Relaxed crystal structures

CdZnO2 (P3m1), relaxed in B3LYP:
{"group": "P3m1", "cell": {"a": 3.437, "c": 5.657}, "sites": [["Cd", "1a", 0, 0, 0], ["Zn", "1b", "1/3", "2/3", 0.497], ["O", "1a", 0, 0, 0.393], ["O", "1b", "1/3", "2/3", 0.8441]]}

Cd11Zn12BeO24 (R3), relaxed in B3LYP:
{"group": "R3", "cell": {"a": 11.761, "c": 16.964}, "sites": [["Be", "3a", 0, 0, 0.9548], ["Cd", "3a", 0, 0, 0.3326], ["Cd", "3a", 0, 0, 0.6609], ["Cd", "9b", 0.1576, 0.8406, 0.0011], ["Cd", "9b", 0.3177, 0.1607, -0.0003], ["Cd", "9b", 0.4996, 0.0001, 0.001], ["Zn", "9b", 0.1626, 0.1614, 0.1678], ["Zn", "9b", 0.6675, 0.6673, 0.166], ["Zn", "9b", 0.5011, 0.3319, 0.1626], ["Zn", "9b", 0.333, 0.4982, 0.1656], ["O", "3a", 0, 0, 0.1389], ["O", "3a", 0, 0, 0.4655], ["O", "3a", 0, 0, 0.7919], ["O", "9b", 0.1655, 0.834, 0.1314], ["O", "9b", 0.3337, 0.1677, 0.1306], ["O", "9b", 0.5015, 0.0024, 0.132], ["O", "9b", 0.1328, 0.1332, 0.9473], ["O", "9b", 0.6675, 0.6673, 0.9483], ["O", "9b", 0.4906, 0.3266, 0.9485], ["O", "9b", 0.3256, 0.4904, 0.9516]]}

Cd11Zn12BO23N (R3), relaxed in B3LYP:
{"group": "R3", "cell": {"a": 11.778, "c": 16.517}, "sites": [["B", "3a", 0, 0, 0.9972], ["Cd", "3a", 0, 0, 0.3339], ["Cd", "3a", 0, 0, 0.6602], ["Cd", "9b", 0.1583, 0.835, -0.0066], ["Cd", "9b", 0.3184, 0.1594, 0.004], ["Cd", "9b", 0.5007, -0.0036, 0.0008], ["Zn", "9b", 0.1528, 0.154, 0.1547], ["Zn", "9b", 0.6649, 0.6671, 0.1651], ["Zn", "9b", 0.5082, 0.333, 0.1694], ["Zn", "9b", 0.3323, 0.4955, 0.1659], ["N", "3a", 0, 0, 0.0946], ["O", "3a", 0, 0, 0.4676], ["O", "3a", 0, 0, 0.7939], ["O", "9b", 0.1686, 0.8331, 0.1278], ["O", "9b", 0.3398, 0.1703, 0.137], ["O", "9b", 0.5052, 0.0053, 0.135], ["O", "9b", 0.1212, 0.12, 0.9614], ["O", "9b", 0.6667, 0.6644, 0.9502], ["O", "9b", 0.4885, 0.3257, 0.9511], ["O", "9b", 0.3292, 0.4983, 0.9424]]}

CaCd11Zn11BeO24 (P1), relaxed in B3LYP:
{"group": "P1", "cell": {"a": 8.845, "b": 8.812, "c": 8.811, "alpha": 84.59, "beta": 84.66, "gamma": 84.42}, "sites": [["Be", "1a", 0.9868, 0.9918, 0.9998], ["Ca", "1a", 0.313, 0.1556, 0.9945], ["Cd", "1a", 0.3352, 0.3356, 0.3362], ["Cd", "1a", 0.6644, 0.6625, 0.6616], ["Cd", "1a", 0.154, 0.6679, 0.1581], ["Cd", "1a", 0.1546, 0.1532, 0.6616], ["Cd", "1a", 0.6759, 0.1577, 0.157], ["Cd", "1a", 0.3235, 0.8309, 0.8366], ["Cd", "1a", 0.838, 0.3204, 0.8422], ["Cd", "1a", 0.841, 0.841, 0.3241], ["Cd", "1a", 0.5056, 0.5015, 0.0025], ["Cd", "1a", 0.0042, 0.5031, 0.4985], ["Cd", "1a", 0.4961, 0.0045, 0.501], ["Zn", "1a", 0.9895, 0.3197, 0.166], ["Zn", "1a", 0.1511, 0.9938, 0.3239], ["Zn", "1a", 0.8263, 0.1675, 0.5019], ["Zn", "1a", 0.5026, 0.8259, 0.1668], ["Zn", "1a", 0.164, 0.4999, 0.8243], ["Zn", "1a", 0.6784, 0.9903, 0.8367], ["Zn", "1a", 0.8389, 0.6736, 0.9973], ["Zn", "1a", 0.9981, 0.8393, 0.6808], ["Zn", "1a", 0.4979, 0.3351, 0.6636], ["Zn", "1a", 0.6696, 0.4993, 0.3311], ["Zn", "1a", 0.3308, 0.6711, 0.4947], ["O", "1a", 0.08, 0.1008, 0.1214], ["O", "1a", 0.4682, 0.4714, 0.4635], ["O", "1a", 0.8004, 0.7912, 0.7947], ["O", "1a", 0.295, 0.796, 0.2919], ["O", "1a", 0.2907, 0.3063, 0.772], ["O", "1a", 0.7928, 0.2962, 0.3014], ["O", "1a", 0.4811, 0.9468, 0.9616], ["O", "1a", 0.9669, 0.4673, 0.9672], ["O", "1a", 0.964, 0.9665, 0.4776], ["O", "1a", 0.6427, 0.6322, 0.1317], ["O", "1a", 0.1313, 0.6437, 0.6317], ["O", "1a", 0.6314, 0.1304, 0.6393], ["O", "1a", 0.0965, 0.962, 0.8326], ["O", "1a", 0.8229, 0.0877, 0.9559], ["O", "1a", 0.9554, 0.8222, 0.0922], ["O", "1a", 0.6147, 0.9475, 0.286], ["O", "1a", 0.2839, 0.6082, 0.9486], ["O", "1a", 0.9448, 0.2879, 0.6152], ["O", "1a", 0.4444, 0.7858, 0.6188], ["O", "1a", 0.6218, 0.4425, 0.785], ["O", "1a", 0.7883, 0.6228, 0.4423], ["O", "1a", 0.2734, 0.1119, 0.44], ["O", "1a", 0.4574, 0.2819, 0.1203], ["O", "1a", 0.1133, 0.4436, 0.2752]]}

LiCd11Zn11BO24 (P1), relaxed in B3LYP:
{"group": "P1", "cell": {"a": 8.901, "b": 8.718, "c": 8.668, "alpha": 85.07, "beta": 84.88, "gamma": 83.77}, "sites": [["B", "1a", 0.9841, 0.9926, 1.0055], ["Li", "1a", 0.3798, 0.1757, 0.9664], ["Cd", "1a", 0.3339, 0.3299, 0.3279], ["Cd", "1a", 0.6558, 0.6656, 0.6595], ["Cd", "1a", 0.1503, 0.6672, 0.1599], ["Cd", "1a", 0.1611, 0.1546, 0.6809], ["Cd", "1a", 0.6718, 0.1576, 0.1583], ["Cd", "1a", 0.3205, 0.853, 0.8534], ["Cd", "1a", 0.8383, 0.3205, 0.8446], ["Cd", "1a", 0.8392, 0.8413, 0.3269], ["Cd", "1a", 0.5011, 0.5052, 0.0023], ["Cd", "1a", 0.0031, 0.4987, 0.5], ["Cd", "1a", 0.4903, 0.0082, 0.5064], ["Zn", "1a", 0.992, 0.314, 0.1582], ["Zn", "1a", 0.1528, 0.9921, 0.3198], ["Zn", "1a", 0.8319, 0.1656, 0.5006], ["Zn", "1a", 0.4997, 0.835, 0.1652], ["Zn", "1a", 0.1729, 0.4955, 0.8285], ["Zn", "1a", 0.6795, 0.9902, 0.8345], ["Zn", "1a", 0.8362, 0.6728, 0.9935], ["Zn", "1a", 0.9974, 0.8349, 0.6816], ["Zn", "1a", 0.5004, 0.3346, 0.663], ["Zn", "1a", 0.6685, 0.499, 0.3284], ["Zn", "1a", 0.329, 0.6712, 0.4982], ["O", "1a", 0.0579, 0.0826, 0.113], ["O", "1a", 0.4679, 0.4703, 0.4604], ["O", "1a", 0.7996, 0.7902, 0.7911], ["O", "1a", 0.2959, 0.7954, 0.2901], ["O", "1a", 0.3036, 0.3011, 0.7831], ["O", "1a", 0.7967, 0.2953, 0.2986], ["O", "1a", 0.4862, 0.9653, 0.9631], ["O", "1a", 0.97, 0.4693, 0.9658], ["O", "1a", 0.9681, 0.9626, 0.4773], ["O", "1a", 0.644, 0.6373, 0.1288], ["O", "1a", 0.1321, 0.6399, 0.6323], ["O", "1a", 0.6383, 0.1302, 0.6378], ["O", "1a", 0.0797, 0.9623, 0.8518], ["O", "1a", 0.8352, 0.0795, 0.9618], ["O", "1a", 0.9538, 0.8349, 0.0857], ["O", "1a", 0.6141, 0.9484, 0.2921], ["O", "1a", 0.2835, 0.6208, 0.9474], ["O", "1a", 0.9506, 0.2821, 0.6196], ["O", "1a", 0.4343, 0.7915, 0.6287], ["O", "1a", 0.6253, 0.4432, 0.785], ["O", "1a", 0.7881, 0.6216, 0.4422], ["O", "1a", 0.2657, 0.1127, 0.4456], ["O", "1a", 0.4593, 0.2818, 0.1115], ["O", "1a", 0.1107, 0.4406, 0.2719]]}

NaCd11Zn11BO24 (P1), relaxed in B3LYP:
{"group": "P1", "cell": {"a": 8.866, "b": 8.763, "c": 8.722, "alpha": 85.06, "beta": 84.73, "gamma": 84.33}, "sites": [["B", "1a", 0.9876, 0.9938, 1.0039], ["Na", "1a", 0.3189, 0.1631, 0.9968], ["Cd", "1a", 0.3337, 0.3346, 0.3386], ["Cd", "1a", 0.6572, 0.6634, 0.659], ["Cd", "1a", 0.1508, 0.6665, 0.1584], ["Cd", "1a", 0.1563, 0.1529, 0.6728], ["Cd", "1a", 0.6714, 0.1553, 0.1561], ["Cd", "1a", 0.3223, 0.8459, 0.8481], ["Cd", "1a", 0.8375, 0.32, 0.8449], ["Cd", "1a", 0.8395, 0.84, 0.3252], ["Cd", "1a", 0.5009, 0.5046, 0.0032], ["Cd", "1a", 0.0032, 0.4992, 0.5003], ["Cd", "1a", 0.4915, 0.0086, 0.5044], ["Zn", "1a", 0.988, 0.3185, 0.1609], ["Zn", "1a", 0.1519, 0.99, 0.3211], ["Zn", "1a", 0.8281, 0.1662, 0.501], ["Zn", "1a", 0.5022, 0.8283, 0.1674], ["Zn", "1a", 0.168, 0.5, 0.8239], ["Zn", "1a", 0.6778, 0.9884, 0.8357], ["Zn", "1a", 0.8358, 0.6742, 0.9933], ["Zn", "1a", 0.9957, 0.8366, 0.6794], ["Zn", "1a", 0.4975, 0.3345, 0.6674], ["Zn", "1a", 0.6692, 0.497, 0.3292], ["Zn", "1a", 0.3297, 0.6719, 0.4975], ["O", "1a", 0.0656, 0.0855, 0.109], ["O", "1a", 0.4701, 0.4741, 0.4649], ["O", "1a", 0.8, 0.7903, 0.7917], ["O", "1a", 0.2943, 0.7945, 0.291], ["O", "1a", 0.2917, 0.3109, 0.7669], ["O", "1a", 0.7961, 0.2937, 0.2997], ["O", "1a", 0.4899, 0.948, 0.9648], ["O", "1a", 0.9678, 0.4702, 0.9672], ["O", "1a", 0.966, 0.9648, 0.4768], ["O", "1a", 0.6467, 0.6345, 0.1314], ["O", "1a", 0.13, 0.6451, 0.6306], ["O", "1a", 0.6354, 0.1302, 0.6411], ["O", "1a", 0.0833, 0.9638, 0.851], ["O", "1a", 0.8383, 0.0794, 0.962], ["O", "1a", 0.9568, 0.8375, 0.0852], ["O", "1a", 0.615, 0.947, 0.2915], ["O", "1a", 0.2825, 0.6172, 0.9468], ["O", "1a", 0.9464, 0.284, 0.6188], ["O", "1a", 0.4377, 0.7914, 0.6253], ["O", "1a", 0.6247, 0.4431, 0.7868], ["O", "1a", 0.7895, 0.6216, 0.4419], ["O", "1a", 0.267, 0.1113, 0.4425], ["O", "1a", 0.4634, 0.2892, 0.1264], ["O", "1a", 0.1116, 0.4413, 0.273]]}

SrCd11Zn11BeO24 (P1), relaxed in B3LYP:
{"group": "P1", "cell": {"a": 8.883, "b": 8.825, "c": 8.826, "alpha": 84.7, "beta": 84.74, "gamma": 84.37}, "sites": [["Be", "1a", 0.9837, 0.991, 1.0031], ["Sr", "1a", 0.3101, 0.1573, 0.9961], ["Cd", "1a", 0.3359, 0.3371, 0.3399], ["Cd", "1a", 0.6641, 0.6626, 0.6611], ["Cd", "1a", 0.1545, 0.6667, 0.1574], ["Cd", "1a", 0.1527, 0.1519, 0.6583], ["Cd", "1a", 0.6807, 0.1574, 0.1592], ["Cd", "1a", 0.3227, 0.8274, 0.8352], ["Cd", "1a", 0.8367, 0.3191, 0.8429], ["Cd", "1a", 0.8408, 0.8406, 0.3242], ["Cd", "1a", 0.5075, 0.5054, 0.002], ["Cd", "1a", 0.004, 0.5027, 0.4986], ["Cd", "1a", 0.4952, 0.0052, 0.5002], ["Zn", "1a", 0.9863, 0.3204, 0.1694], ["Zn", "1a", 0.1473, 0.9919, 0.3263], ["Zn", "1a", 0.8247, 0.1676, 0.5041], ["Zn", "1a", 0.5052, 0.8242, 0.167], ["Zn", "1a", 0.1629, 0.5013, 0.8205], ["Zn", "1a", 0.6793, 0.9869, 0.8361], ["Zn", "1a", 0.8401, 0.6718, 0.997], ["Zn", "1a", 0.998, 0.8394, 0.6817], ["Zn", "1a", 0.4984, 0.3375, 0.661], ["Zn", "1a", 0.6699, 0.5, 0.3315], ["Zn", "1a", 0.3309, 0.6726, 0.4933], ["O", "1a", 0.0665, 0.0978, 0.1291], ["O", "1a", 0.4697, 0.4748, 0.4629], ["O", "1a", 0.8025, 0.7887, 0.7943], ["O", "1a", 0.2948, 0.7965, 0.2904], ["O", "1a", 0.2885, 0.3124, 0.7582], ["O", "1a", 0.7929, 0.2974, 0.3051], ["O", "1a", 0.4864, 0.9359, 0.9594], ["O", "1a", 0.9679, 0.4649, 0.9671], ["O", "1a", 0.9624, 0.9664, 0.4803], ["O", "1a", 0.6459, 0.6319, 0.1326], ["O", "1a", 0.1314, 0.6461, 0.6298], ["O", "1a", 0.6301, 0.1302, 0.6398], ["O", "1a", 0.098, 0.9636, 0.8349], ["O", "1a", 0.8212, 0.0859, 0.9551], ["O", "1a", 0.9551, 0.8199, 0.0925], ["O", "1a", 0.615, 0.9478, 0.286], ["O", "1a", 0.2833, 0.6051, 0.9481], ["O", "1a", 0.9436, 0.2884, 0.6161], ["O", "1a", 0.4448, 0.7864, 0.6176], ["O", "1a", 0.6216, 0.4427, 0.785], ["O", "1a", 0.7892, 0.6232, 0.4429], ["O", "1a", 0.2728, 0.1115, 0.437], ["O", "1a", 0.4669, 0.2893, 0.1279], ["O", "1a", 0.1143, 0.4425, 0.2755]]}

MgCd11Zn11BeO24 (P1), relaxed in B3LYP:
{"group": "P1", "cell": {"a": 8.832, "b": 8.835, "c": 8.84, "alpha": 83.4, "beta": 83.42, "gamma": 83.42}, "sites": [["Be", "1a", 0.9555, 0.9557, 0.956], ["Mg", "1a", 0.335, 0.1688, 1.0073], ["Cd", "1a", 0.3344, 0.3336, 0.3331], ["Cd", "1a", 0.6625, 0.6619, 0.6628], ["Cd", "1a", 0.1605, 0.6863, 0.1625], ["Cd", "1a", 0.1624, 0.1609, 0.686], ["Cd", "1a", 0.6864, 0.1631, 0.1609], ["Cd", "1a", 0.319, 0.8436, 0.8406], ["Cd", "1a", 0.8403, 0.3185, 0.8447], ["Cd", "1a", 0.8443, 0.8408, 0.3189], ["Cd", "1a", 0.5025, 0.503, 0.0029], ["Cd", "1a", 0.0022, 0.5021, 0.5031], ["Cd", "1a", 0.503, 0.0018, 0.502], ["Zn", "1a", 1.0087, 0.331, 0.1691], ["Zn", "1a", 0.1674, 1.0092, 0.332], ["Zn", "1a", 0.8346, 0.1673, 0.5012], ["Zn", "1a", 0.5003, 0.8352, 0.1671], ["Zn", "1a", 0.1674, 0.4998, 0.8352], ["Zn", "1a", 0.6643, 0.9942, 0.8328], ["Zn", "1a", 0.8324, 0.6644, 0.9954], ["Zn", "1a", 0.9949, 0.8321, 0.6653], ["Zn", "1a", 0.4992, 0.3324, 0.6689], ["Zn", "1a", 0.6688, 0.5003, 0.3329], ["Zn", "1a", 0.3321, 0.6689, 0.5001], ["O", "1a", 0.144, 0.1425, 0.1415], ["O", "1a", 0.4666, 0.4667, 0.4671], ["O", "1a", 0.7932, 0.7932, 0.7939], ["O", "1a", 0.2986, 0.802, 0.2994], ["O", "1a", 0.2992, 0.2972, 0.8041], ["O", "1a", 0.8016, 0.2994, 0.2995], ["O", "1a", 0.464, 0.9678, 0.9647], ["O", "1a", 0.9642, 0.4652, 0.9666], ["O", "1a", 0.9658, 0.9643, 0.4662], ["O", "1a", 0.6348, 0.6346, 0.1315], ["O", "1a", 0.131, 0.6347, 0.6349], ["O", "1a", 0.6337, 0.1308, 0.6355], ["O", "1a", 0.0814, 0.9493, 0.8157], ["O", "1a", 0.8147, 0.081, 0.9494], ["O", "1a", 0.949, 0.8151, 0.0815], ["O", "1a", 0.6172, 0.9501, 0.2821], ["O", "1a", 0.2824, 0.6168, 0.9501], ["O", "1a", 0.9495, 0.2825, 0.6178], ["O", "1a", 0.4406, 0.7855, 0.6237], ["O", "1a", 0.623, 0.4401, 0.7862], ["O", "1a", 0.7858, 0.6238, 0.4408], ["O", "1a", 0.279, 0.1181, 0.4637], ["O", "1a", 0.4632, 0.2783, 0.117], ["O", "1a", 0.1181, 0.4635, 0.2793]]}

HgCd11Zn11BeO24 (P1), relaxed in B3LYP:
{"group": "P1", "cell": {"a": 8.874, "b": 8.817, "c": 8.801, "alpha": 84.52, "beta": 84.41, "gamma": 84.19}, "sites": [["Be", "1a", 0.984, 0.9872, 0.9924], ["Hg", "1a", 0.3081, 0.1606, 1.0067], ["Cd", "1a", 0.3334, 0.3364, 0.3397], ["Cd", "1a", 0.6615, 0.6638, 0.661], ["Cd", "1a", 0.1541, 0.6702, 0.1589], ["Cd", "1a", 0.1556, 0.153, 0.6684], ["Cd", "1a", 0.6786, 0.1557, 0.1576], ["Cd", "1a", 0.3212, 0.8392, 0.8398], ["Cd", "1a", 0.8385, 0.3213, 0.8423], ["Cd", "1a", 0.8405, 0.8393, 0.3237], ["Cd", "1a", 0.504, 0.5057, 0.0002], ["Cd", "1a", 0.0026, 0.5017, 0.4992], ["Cd", "1a", 0.4954, 0.0052, 0.5024], ["Zn", "1a", 0.9907, 0.3243, 0.1641], ["Zn", "1a", 0.1544, 0.9931, 0.3263], ["Zn", "1a", 0.8288, 0.1667, 0.5007], ["Zn", "1a", 0.502, 0.827, 0.1692], ["Zn", "1a", 0.1643, 0.5023, 0.8264], ["Zn", "1a", 0.6785, 0.9924, 0.8346], ["Zn", "1a", 0.8371, 0.6741, 0.9961], ["Zn", "1a", 0.9963, 0.8369, 0.6774], ["Zn", "1a", 0.5005, 0.334, 0.6651], ["Zn", "1a", 0.6691, 0.4986, 0.3306], ["Zn", "1a", 0.3303, 0.6707, 0.4974], ["O", "1a", 0.08, 0.1005, 0.1203], ["O", "1a", 0.4686, 0.4713, 0.4647], ["O", "1a", 0.7983, 0.7912, 0.7933], ["O", "1a", 0.2953, 0.7957, 0.2935], ["O", "1a", 0.2918, 0.3094, 0.7713], ["O", "1a", 0.795, 0.2961, 0.2999], ["O", "1a", 0.4847, 0.9461, 0.9629], ["O", "1a", 0.9662, 0.4687, 0.9664], ["O", "1a", 0.9641, 0.9651, 0.4742], ["O", "1a", 0.642, 0.6326, 0.1318], ["O", "1a", 0.1302, 0.6416, 0.6306], ["O", "1a", 0.633, 0.1306, 0.6376], ["O", "1a", 0.09, 0.9571, 0.8282], ["O", "1a", 0.8229, 0.0876, 0.9543], ["O", "1a", 0.9542, 0.8218, 0.0907], ["O", "1a", 0.6147, 0.9474, 0.2875], ["O", "1a", 0.2834, 0.613, 0.9478], ["O", "1a", 0.9462, 0.2856, 0.6155], ["O", "1a", 0.4415, 0.7874, 0.6212], ["O", "1a", 0.6229, 0.4429, 0.785], ["O", "1a", 0.7872, 0.6216, 0.4423], ["O", "1a", 0.2725, 0.113, 0.4434], ["O", "1a", 0.463, 0.2866, 0.124], ["O", "1a", 0.1139, 0.4453, 0.2749]]}
